Relaxed surfaces of Sr8Ti8N15 (P-4m2)

Miller indices refer to the conventional cell with roughly a = 7.8 Å, c = 7.7 Å. A slab's termination, or an adsorbate's site, needn't be the most stable one. Unless it was free, the lattice is the bulk crystal's, which may come from another functional.

A (001) slab (30 N, 16 Sr and 16 Ti atoms), relaxed in r2SCAN:
62
Lattice="7.7459 0 0 0 7.7459 0 0 0 28.4632" pbc="T T F"
Sr 0 1.935 7.685
Sr 3.873 1.94 7.683
Sr 0 5.811 7.685
Sr 3.873 5.806 7.683
N 1.921 0 7.817
N 5.825 0 7.817
N 1.922 3.873 7.912
N 5.824 3.873 7.912
Ti 1.991 0 9.635
Ti 5.755 0 9.635
Ti 1.933 3.873 9.725
Ti 5.813 3.873 9.725
N 3.873 0 10.19
N 1.872 1.872 10.357
N 5.874 1.872 10.357
N 3.873 3.873 10.356
N 1.872 5.874 10.357
N 5.874 5.874 10.357
N 0 3.873 10.521
Ti 3.873 1.934 10.987
Ti 3.873 5.812 10.987
Ti 0 1.998 11.067
Ti 0 5.748 11.067
N 3.873 1.932 12.817
N 3.873 5.814 12.817
N 0 1.93 12.896
N 0 5.816 12.896
Sr 1.936 0 12.975
Sr 5.81 0 12.975
Sr 1.937 3.873 13.003
Sr 5.809 3.873 13.003
Sr 0 1.936 15.489
Sr 3.873 1.937 15.46
Sr 0 5.81 15.489
Sr 3.873 5.809 15.46
N 1.93 0 15.567
N 5.816 0 15.567
N 1.932 3.873 15.646
N 5.814 3.873 15.646
Ti 1.998 0 17.396
Ti 5.748 0 17.396
Ti 1.934 3.873 17.476
Ti 5.812 3.873 17.476
N 3.873 0 17.942
N 1.872 1.872 18.106
N 5.874 1.872 18.106
N 3.873 3.873 18.107
N 1.872 5.874 18.106
N 5.874 5.874 18.106
N 0 3.873 18.273
Ti 3.873 1.933 18.738
Ti 3.873 5.813 18.738
Ti 0 1.991 18.828
Ti 0 5.755 18.828
N 0 1.921 20.646
N 3.873 1.922 20.551
N 0 5.825 20.646
N 3.873 5.824 20.551
Sr 1.935 0 20.778
Sr 5.811 0 20.778
Sr 1.94 3.873 20.781
Sr 5.806 3.873 20.781
